Relaxed structures: P4/mmm TiAl(101) on Pnma Cd2GeAs4(100)

7 cells of TiAl(101) on 1 of Cd2GeAs4(100), with [12-1] along [010]; the film is strained by −0.4% and −2.3% in the plane and +0.5% along its normal. The learned potential PET-MAD placed the film on the substrate, for up to three pairs of terminations. DFT then relaxed up to 6 Å on each side of the interface, with the rest of the substrate held and the rest of the film rigid, and the same atoms of each slab alone.

The interface (35 Al, 56 As, 28 Cd, 14 Ge and 35 Ti atoms), relaxed in r2SCAN+rVV10:
168
Lattice="7.4164 0 0 0 12.7301 0 0 0 48" pbc="T T F"
As 1.854 12.379 6.503
Ge 5.564 5.443 6.676
As 1.857 5.374 6.79
As 3.788 8.623 7.113
As 7.34 8.62 7.109
Cd 0.331 1.641 7.404
Cd 3.379 1.635 7.409
As 3.714 4.215 7.87
As 7.415 4.215 7.869
Ge 1.857 7.505 8.076
Cd 0.101 11.1 8.145
Cd 3.604 11.102 8.146
As 5.566 0.368 8.282
As 5.563 7.472 8.297
As 1.854 0.993 10.363
Cd 0.178 4.727 10.45
Cd 3.529 4.726 10.451
As 1.855 6.883 10.464
Ge 5.564 1.029 10.586
As 3.794 10.509 10.815
As 7.333 10.507 10.816
As 0.098 2.228 11.477
As 3.61 2.228 11.477
Ge 1.854 11.678 11.728
As 5.562 5.852 11.827
Cd 3.898 8.021 11.819
Cd 7.226 8.021 11.819
As 5.562 11.749 11.981
As 1.854 5.384 13.939
Cd 0.19 1.656 14.101
Cd 3.518 1.656 14.101
As 1.854 12.217 14.092
Ge 5.562 5.313 14.191
As 3.806 8.593 14.442
As 7.318 8.593 14.442
As 0.098 4.137 15.093
As 3.61 4.137 15.093
Ge 1.854 7.417 15.343
As 5.562 0.513 15.443
Cd 3.898 11.075 15.434
Cd 7.226 11.075 15.434
As 5.562 7.346 15.596
As 1.854 0.981 17.554
Cd 0.19 4.71 17.716
Cd 3.518 4.71 17.716
As 1.854 6.878 17.707
Ge 5.562 1.052 17.807
As 3.806 10.502 18.058
As 7.318 10.502 18.058
As 0.098 2.228 18.708
As 3.61 2.228 18.708
Cd 3.898 8.021 19.049
Cd 7.226 8.021 19.049
Ge 1.854 11.678 18.959
As 5.562 5.852 19.058
As 5.562 11.749 19.211
As 1.854 5.384 21.169
Cd 0.19 1.656 21.331
Cd 3.518 1.656 21.331
As 1.854 12.217 21.323
Ge 5.562 5.313 21.422
As 3.806 8.593 21.673
As 7.318 8.593 21.673
As 0.098 4.137 22.323
As 3.61 4.137 22.323
Ge 1.854 7.417 22.574
As 5.562 0.513 22.673
Cd 3.898 11.075 22.664
Cd 7.226 11.075 22.664
As 5.562 7.346 22.826
As 1.854 0.981 24.785
Cd 0.19 4.71 24.947
Cd 3.518 4.71 24.947
As 1.854 6.878 24.938
Ge 5.562 1.052 25.037
As 3.806 10.502 25.288
As 7.318 10.502 25.288
As 3.611 2.236 25.927
As 0.094 2.224 25.979
Cd 4.051 7.977 26.021
Ge 1.848 11.67 26.146
Cd 7.189 7.978 26.189
As 5.568 5.761 26.393
As 5.57 11.743 26.449
As 2.28 5.076 28.26
As 1.841 12.324 28.439
Cd 3.619 1.643 28.528
Cd 0.044 1.59 28.643
As 0.469 8.654 28.615
Ge 5.933 5.171 28.759
As 0.555 3.998 29.714
As 3.975 4.035 29.844
Ge 1.923 6.971 29.853
Cd 3.45 10.927 29.92
Cd 0.035 10.988 29.915
As 6.531 7.186 30.002
As 5.417 0.409 30.052
As 4.108 8.287 30.105
Ti 4.689 2.213 32.028
Ti 0.472 5.918 32.007
Al 2.034 1.297 32.128
Ti 2.608 4.049 32.11
Ti 6.866 0.395 32.151
Al 7.318 3.104 32.228
Al 5.244 4.945 32.235
Al 3.111 6.776 32.245
Al 4.187 12.203 32.239
Ti 5.754 7.677 32.324
Al 1.018 8.642 32.26
Al 6.321 10.359 32.304
Ti 3.69 9.525 32.368
Ti 1.576 11.329 32.389
Al 1.009 0.159 34.525
Ti 3.657 1.026 34.467
Al 6.305 1.957 34.477
Ti 1.548 2.865 34.506
Al 4.212 3.739 34.451
Ti 6.861 4.681 34.511
Al 2.074 5.568 34.484
Ti 4.709 6.451 34.537
Al 7.405 7.39 34.505
Ti 2.612 8.272 34.542
Ti 5.781 11.93 34.505
Al 5.282 9.209 34.579
Ti 0.505 10.115 34.579
Al 3.152 11.038 34.587
Al 5.288 0.768 36.838
Ti 0.52 1.678 36.838
Al 3.169 2.587 36.838
Ti 5.818 3.496 36.838
Al 1.05 4.405 36.838
Ti 3.699 5.315 36.838
Al 6.347 6.224 36.838
Ti 1.579 7.133 36.838
Al 4.228 8.043 36.838
Ti 6.877 8.952 36.838
Al 2.109 9.861 36.838
Ti 4.758 10.771 36.838
Al 7.407 11.68 36.838
Ti 2.639 12.589 36.838
Ti 6.89 0.493 39.137
Ti 4.771 2.311 39.137
Ti 2.652 4.13 39.137
Ti 0.533 5.948 39.137
Ti 5.831 7.767 39.137
Ti 3.712 9.586 39.137
Ti 1.593 11.404 39.137
Al 2.12 1.403 39.16
Al 0.001 3.222 39.16
Al 5.298 5.041 39.16
Al 3.179 6.859 39.16
Al 1.06 8.678 39.16
Al 6.358 10.496 39.16
Al 4.239 12.315 39.16
Ti 3.719 1.128 41.429
Ti 1.6 2.947 41.429
Ti 6.897 4.766 41.429
Ti 4.779 6.584 41.429
Ti 2.659 8.403 41.429
Ti 0.541 10.221 41.429
Ti 5.838 12.04 41.429
Al 1.082 0.228 41.559
Al 6.38 2.046 41.559
Al 4.261 3.865 41.559
Al 2.142 5.683 41.559
Al 0.023 7.502 41.559
Al 5.32 9.32 41.559
Al 3.201 11.139 41.559

The strained slab of P4/mmm TiAl(101) alone (35 Al and 35 Ti atoms), relaxed in r2SCAN+rVV10:
70
Lattice="7.4164 0 0 0 12.7301 0 0 0 23.04" pbc="T T F"
Al 2.082 1.263 6.813
Al 7.38 3.081 6.813
Al 5.261 4.9 6.813
Al 3.142 6.718 6.813
Al 1.023 8.537 6.813
Al 6.32 10.356 6.813
Al 4.201 12.174 6.813
Ti 6.865 0.362 6.964
Ti 4.746 2.181 6.964
Ti 2.627 3.999 6.964
Ti 0.508 5.818 6.964
Ti 5.806 7.637 6.964
Ti 3.687 9.455 6.964
Ti 1.568 11.274 6.964
Al 1.054 0.103 9.201
Ti 3.695 1.007 9.212
Al 6.352 1.921 9.201
Ti 1.576 2.825 9.212
Al 4.233 3.74 9.201
Ti 6.873 4.644 9.212
Al 2.114 5.558 9.201
Ti 4.754 6.463 9.212
Al 7.411 7.377 9.201
Ti 2.635 8.281 9.212
Al 5.292 9.195 9.201
Ti 0.516 10.1 9.212
Al 3.173 11.014 9.201
Ti 5.814 11.918 9.212
Al 5.31 0.74 11.519
Ti 0.542 1.649 11.519
Al 3.191 2.558 11.519
Ti 5.84 3.467 11.519
Al 1.072 4.377 11.519
Ti 3.721 5.286 11.519
Al 6.369 6.195 11.519
Ti 1.601 7.105 11.519
Al 4.25 8.014 11.519
Ti 6.899 8.923 11.519
Al 2.131 9.832 11.519
Ti 4.78 10.742 11.519
Al 0.012 11.651 11.519
Ti 2.661 12.56 11.519
Ti 6.912 0.464 13.818
Al 2.142 1.375 13.841
Ti 4.793 2.282 13.818
Al 0.023 3.193 13.841
Ti 2.674 4.101 13.818
Al 5.32 5.012 13.841
Ti 0.555 5.92 13.818
Al 3.201 6.83 13.841
Ti 5.853 7.738 13.818
Al 1.082 8.649 13.841
Ti 3.734 9.557 13.818
Al 6.38 10.468 13.841
Ti 1.615 11.375 13.818
Al 4.261 12.286 13.841
Ti 3.741 1.1 16.11
Ti 1.622 2.918 16.11
Ti 6.919 4.737 16.11
Ti 4.801 6.555 16.11
Ti 2.682 8.374 16.11
Ti 0.562 10.193 16.11
Ti 5.86 12.011 16.11
Al 1.104 0.199 16.239
Al 6.402 2.017 16.239
Al 4.283 3.836 16.239
Al 2.164 5.654 16.239
Al 0.045 7.473 16.239
Al 5.342 9.292 16.239
Al 3.223 11.11 16.239
